Relaxed surfaces of K3Cu2Au11 (P21/m)

Miller indices refer to the conventional cell with roughly a = 5.8 Å, b = 4.4 Å, c = 26.4 Å, beta = 92.8°. A slab's termination, or an adsorbate's site, needn't be the most stable one. Unless it was free, the lattice is the bulk crystal's, which may come from another functional.

A (001) slab with K2 beyond the crystal's formula (22 Au, 4 Cu and 8 K atoms), relaxed in r2SCAN:
34
Lattice="4.4019 0 0 0 5.7957 0 0 0 43.0948" pbc="T T F"
K 1.1 0.804 7.4
Au 3.301 2.163 9.333
Au 3.301 5.237 9.332
Au 1.1 3.701 10.019
K 1.1 0.805 11.506
Cu 3.301 3.702 11.534
Au 1.1 3.705 12.927
Au 3.301 2.259 13.895
Au 3.301 5.152 13.895
Au 1.1 0.809 14.843
K 1.1 3.708 16.218
Cu 3.301 0.811 16.256
Au 1.1 0.812 17.718
Au 3.301 2.237 18.686
Au 3.301 5.185 18.686
Au 1.1 3.712 19.375
K 1.1 0.815 21.064
K 3.301 3.715 22.031
Au 3.301 0.818 23.72
Au 1.1 2.292 24.409
Au 1.1 5.141 24.409
Au 3.301 3.718 25.377
Cu 1.1 3.719 26.839
K 3.301 0.822 26.876
Au 3.301 3.721 28.252
Au 1.1 2.271 29.2
Au 1.1 5.174 29.2
Au 3.301 0.825 30.168
Cu 1.1 0.828 31.561
K 3.301 3.725 31.589
Au 3.301 0.829 33.075
Au 1.1 2.367 33.762
Au 1.1 5.089 33.763
K 3.301 3.726 35.695

A (001) slab (22 Au, 4 Cu and 6 K atoms), relaxed in r2SCAN:
32
Lattice="4.4019 0 0 0 5.7957 0 0 0 40.9503" pbc="T T F"
K 3.301 4.972 7.899
Au 3.301 2.074 9.445
Au 1.1 0.614 10.164
Au 1.1 3.537 10.164
Au 3.301 4.975 11.124
K 3.301 2.077 12.605
Cu 1.1 4.976 12.576
Au 3.301 4.975 14.004
Au 1.1 0.628 14.934
Au 1.1 3.518 14.922
Au 3.301 2.067 15.903
Cu 1.1 2.112 17.289
K 3.301 4.96 17.386
Au 3.301 1.993 18.717
Au 1.1 3.617 19.494
Au 1.1 0.655 19.885
Au 3.301 5.141 21.066
Au 3.301 2.179 21.456
Au 1.1 3.802 22.233
K 1.1 0.836 23.564
Cu 3.301 3.684 23.661
Au 1.1 3.728 25.047
Au 3.301 2.277 26.028
Au 3.301 5.168 26.016
Au 1.1 0.821 26.946
K 1.1 3.719 28.345
Cu 3.301 0.82 28.374
Au 1.1 0.821 29.826
Au 3.301 2.259 30.786
Au 3.301 5.182 30.787
Au 1.1 3.722 31.506
K 1.1 0.824 33.051

A (001) slab with Au5K3 beyond the crystal's formula (38 Au, 6 Cu and 12 K atoms), relaxed in r2SCAN:
56
Lattice="4.4019 0 0 0 5.7957 0 0 0 62.091" pbc="T T F"
K 1.1 2.078 7.905
Au 1.1 4.976 9.434
Au 3.301 0.644 10.161
Au 3.301 3.512 10.162
Au 1.1 2.077 11.155
Cu 3.301 2.077 12.581
K 1.1 4.974 12.574
Au 1.1 2.076 14.021
Au 3.301 0.648 15.001
Au 3.301 3.502 15.002
Au 1.1 4.973 15.713
K 1.1 2.072 17.382
K 3.301 4.967 18.353
Au 3.301 2.066 20.036
Au 1.1 0.597 20.736
Au 1.1 3.537 20.736
Au 3.301 4.965 21.691
K 3.301 2.066 23.188
Cu 1.1 4.966 23.151
Au 3.301 4.964 24.573
Au 1.1 0.616 25.51
Au 1.1 3.509 25.498
Au 3.301 2.056 26.476
Cu 1.1 2.101 27.862
K 3.301 4.949 27.957
Au 3.301 1.982 29.289
Au 1.1 3.609 30.065
Au 1.1 0.647 30.452
Au 3.301 5.149 31.639
Au 3.301 2.187 32.026
Au 1.1 3.814 32.802
K 1.1 0.847 34.134
Cu 3.301 3.695 34.229
Au 1.1 3.74 35.615
Au 3.301 2.287 36.593
Au 3.301 5.18 36.581
Au 1.1 0.832 37.518
Cu 3.301 0.83 38.94
K 1.1 3.729 38.903
Au 1.1 0.83 40.4
Au 3.301 2.259 41.355
Au 3.301 5.198 41.355
Au 1.1 3.729 42.055
K 1.1 0.829 43.738
K 3.301 3.723 44.709
Au 3.301 0.823 46.378
Au 1.1 2.293 47.089
Au 1.1 5.148 47.09
Au 3.301 3.72 48.07
K 3.301 0.822 49.517
Cu 1.1 3.719 49.51
Au 3.301 3.719 50.936
Au 1.1 2.284 51.929
Au 1.1 5.152 51.93
Au 3.301 0.82 52.657
K 3.301 3.718 54.186
